Relaxed structures: Sc2Ti6AsP3

In Sc2Ti6AsP3, every Ti atom was replaced by Al, Zr, Nb or Hf. Each began in the structure of Sc2Ti6AsP3, and the atoms and the lattice relaxed within its symmetry.

Sc2Al6AsP3 (Amm2), unstable to distortion according to a learned potential, relaxed in PBEsol (VASP) (doubtful: it relaxed to a cell whose proportions differ from the given one's by over 8%):
{"group": "Amm2", "cell": {"a": 5.473, "b": 5.475, "c": 13.817}, "sites": [["Al", "2a", 0, 0, 0.3491], ["Al", "2b", 0.5, 0, 0.8402], ["Al", "8f", 0.2484, 0.2496, 0.1879], ["As", "2b", 0.5, 0, 0.0157], ["P", "2a", 0, 0, 0.5184], ["P", "2a", 0, 0, 0.8151], ["P", "2b", 0.5, 0, 0.3144], ["Sc", "2a", 0, 0, 0.0266], ["Sc", "2b", 0.5, 0, 0.5257]]}

Sc2Zr6AsP3 (Amm2), relaxed in PBEsol (VASP):
{"group": "Amm2", "cell": {"a": 5.448, "b": 5.448, "c": 14.779}, "sites": [["As", "2b", 0.5, 0, 0.9594], ["P", "2a", 0, 0, 0.1817], ["P", "2a", 0, 0, 0.4575], ["P", "2b", 0.5, 0, 0.6825], ["Sc", "2a", 0, 0, 0.0014], ["Sc", "2b", 0.5, 0, 0.5016], ["Zr", "2a", 0, 0, 0.6407], ["Zr", "2b", 0.5, 0, 0.1437], ["Zr", "8f", 0.2488, 0.249, 0.3187]]}

Sc2Nb6AsP3 (Amm2), relaxed in PBEsol (VASP):
{"group": "Amm2", "cell": {"a": 5.321, "b": 5.32, "c": 13.944}, "sites": [["As", "2b", 0.5, 0, 0.0417], ["Nb", "2a", 0, 0, 0.3526], ["Nb", "2b", 0.5, 0, 0.8489], ["Nb", "8f", 0.2488, 0.2492, 0.6826], ["P", "2a", 0, 0, 0.5447], ["P", "2a", 0, 0, 0.8185], ["P", "2b", 0.5, 0, 0.3178], ["Sc", "2a", 0, 0, 0.0011], ["Sc", "2b", 0.5, 0, 0.5007]]}

Sc2Hf6AsP3 (Amm2), relaxed in PBEsol (VASP):
{"group": "Amm2", "cell": {"a": 5.419, "b": 5.418, "c": 14.594}, "sites": [["As", "2b", 0.5, 0, 0.9588], ["Hf", "2a", 0, 0, 0.6412], ["Hf", "2b", 0.5, 0, 0.1445], ["Hf", "8f", 0.249, 0.2491, 0.3184], ["P", "2a", 0, 0, 0.1829], ["P", "2a", 0, 0, 0.4564], ["P", "2b", 0.5, 0, 0.6835], ["Sc", "2a", 0, 0, 0.0012], ["Sc", "2b", 0.5, 0, 0.5014]]}

Sc2Hf6AsP3 (Amm2), held on the lattice of Sc2Ti6AsP3, relaxed in r2SCAN (VASP):
{"group": "Amm2", "cell": {"a": 5.204, "b": 5.204, "c": 14.159}, "sites": [["As", "2b", 0.5, 0, 0.0399], ["Hf", "2a", 0, 0, 0.3598], ["Hf", "2b", 0.5, 0, 0.8565], ["Hf", "8f", 0.2489, 0.249, 0.6811], ["P", "2a", 0, 0, 0.5419], ["P", "2a", 0, 0, 0.8187], ["P", "2b", 0.5, 0, 0.3179], ["Sc", "2a", 0, 0, 0.9988], ["Sc", "2b", 0.5, 0, 0.4985]]}

Sc2Hf6AsP3 (Amm2), held on the lattice of Sc2Ti6AsP3, relaxed in PBEsol (VASP):
{"group": "Amm2", "cell": {"a": 5.136, "b": 5.136, "c": 14.056}, "sites": [["As", "2b", 0.5, 0, 0.0395], ["Hf", "2a", 0, 0, 0.3601], ["Hf", "2b", 0.5, 0, 0.8567], ["Hf", "8f", 0.2489, 0.2491, 0.6809], ["P", "2a", 0, 0, 0.5415], ["P", "2a", 0, 0, 0.8193], ["P", "2b", 0.5, 0, 0.3186], ["Sc", "2a", 0, 0, 0.9988], ["Sc", "2b", 0.5, 0, 0.4986]]}
